Relaxed structures: Pbcn BiVO4(010) on P2/c ScNbO4(010)

1 cell of BiVO4(010) on 1 of ScNbO4(010), with [100] along [100]; the film is strained by −2.5% and −4.6% in the plane and +3.1% along its normal. The learned potential PET-MAD placed the film on the substrate, for up to three pairs of terminations. DFT then relaxed up to 6 Å on each side of the interface, with the rest of the substrate held and the rest of the film rigid, and the same atoms of each slab alone.

The interface (8 Bi, 8 Nb, 64 O, 8 Sc and 8 V atoms), relaxed in r2SCAN+rVV10:
96
Lattice="4.8177 0 0 0.1017 5.0879 0 0 0 60.48" pbc="T T F"
O 3.614 2.811 7.393
O 1.344 4.837 7.392
Sc 4.837 1.281 8.045
Nb 2.477 3.823 8.454
O 3.496 0.254 9.028
O 1.362 2.305 9.033
O 3.542 2.808 10.165
O 1.423 4.832 10.165
Nb 2.436 1.275 10.672
Sc 0.078 3.816 11.36
O 3.683 0.456 11.801
O 1.183 2.088 11.802
O 3.739 3.017 13.054
O 1.231 4.614 13.054
Sc 0.025 1.272 13.449
Nb 2.485 3.816 14.205
O 3.47 0.313 14.652
O 1.399 2.231 14.652
O 3.521 2.857 15.843
O 1.45 4.775 15.843
Nb 2.434 1.272 16.29
Sc 0.076 3.816 17.046
O 3.688 0.473 17.441
O 1.181 2.071 17.441
O 3.739 3.017 18.726
O 1.231 4.614 18.726
Sc 0.025 1.272 19.121
Nb 2.485 3.816 19.877
O 3.47 0.313 20.324
O 1.399 2.231 20.324
O 3.521 2.857 21.516
O 1.45 4.775 21.516
Nb 2.434 1.272 21.963
Sc 0.076 3.816 22.719
O 3.688 0.473 23.114
O 1.181 2.071 23.114
O 3.74 3.008 24.377
O 1.231 4.624 24.377
Sc 0.027 1.273 24.793
Nb 2.486 3.816 25.518
O 3.481 0.296 25.99
O 1.388 2.251 25.994
O 3.534 2.834 27.145
O 1.44 4.799 27.144
Nb 2.439 1.271 27.648
Sc 0.082 3.812 28.282
O 3.673 0.422 28.775
O 1.208 2.119 28.781
O 1.37 4.614 29.95
O 3.617 3.017 29.951
Bi 0.028 1.27 30.847
V 2.489 3.812 30.955
O 1.469 2.793 31.899
O 3.497 4.835 31.906
O 1.094 0.385 32.828
O 3.771 2.162 32.819
V 2.434 1.276 33.559
Bi 4.89 3.819 33.892
O 3.131 0.197 34.675
O 1.744 2.361 34.671
O 4.101 2.791 36.076
O 0.872 4.85 36.076
Bi 2.439 1.273 36.941
V 0.08 3.819 37.152
O 1.301 2.953 38.043
O 3.685 4.692 38.05
O 3.637 2.149 38.848
O 1.249 0.407 38.855
V 0.03 1.276 39.745
Bi 2.489 3.821 39.959
O 4.052 0.244 40.819
O 0.82 2.305 40.825
O 3.248 2.793 42.225
O 1.734 4.85 42.228
Bi 0.025 1.279 43.093
V 2.488 3.819 43.327
O 1.239 2.937 44.177
O 3.731 4.7 44.187
O 1.186 0.393 45.014
O 3.681 2.155 45.004
V 2.437 1.274 45.863
Bi 0.078 3.818 46.098
O 3.194 0.247 46.965
O 1.687 2.307 46.964
O 4.163 2.718 48.376
O 0.812 4.913 48.382
Bi 2.451 1.271 49.268
V 0.085 3.81 49.416
O 1.344 2.994 50.297
O 3.668 4.646 50.313
O 1.277 0.434 51.201
O 3.64 2.118 51.153
V 0.034 1.283 52.133
Bi 2.505 3.817 52.15
O 4.088 0.167 53.102
O 0.758 2.435 53.09

The strained slab of Pbcn BiVO4(010) alone (8 Bi, 32 O and 8 V atoms), relaxed in r2SCAN+rVV10:
48
Lattice="4.8177 0 0 0.1017 5.0879 0 0 0 38.4" pbc="T T F"
O 3.286 2.825 7.622
O 1.837 5.077 7.658
Bi 4.79 1.295 8.601
V 2.476 3.879 8.616
O 1.172 2.991 9.442
O 3.657 4.712 9.651
O 3.669 2.138 10.417
O 1.097 0.466 10.46
V 2.43 1.249 11.282
Bi 4.865 3.823 11.462
O 1.756 2.361 12.338
O 3.138 0.166 12.364
O 4.103 2.792 13.761
O 0.874 4.852 13.761
Bi 2.441 1.275 14.626
V 0.082 3.821 14.838
O 1.302 2.955 15.728
O 3.687 4.694 15.735
O 1.25 0.409 16.541
O 3.638 2.151 16.534
V 0.032 1.278 17.431
Bi 2.491 3.823 17.645
O 4.054 0.246 18.504
O 0.821 2.307 18.511
O 3.25 2.795 19.911
O 1.736 4.852 19.913
Bi 0.027 1.281 20.778
V 2.49 3.821 21.012
O 1.24 2.938 21.862
O 3.733 4.702 21.872
O 1.188 0.395 22.699
O 3.683 2.157 22.689
V 2.438 1.275 23.549
Bi 0.08 3.82 23.783
O 1.688 2.309 24.649
O 3.196 0.249 24.65
O 4.164 2.72 26.061
O 0.814 4.915 26.067
Bi 2.453 1.273 26.953
V 0.087 3.812 27.101
O 1.345 2.996 27.982
O 3.67 4.648 27.998
O 3.642 2.12 28.838
O 1.279 0.436 28.887
V 0.035 1.285 29.818
Bi 2.507 3.819 29.835
O 4.089 0.169 30.787
O 0.76 2.437 30.775
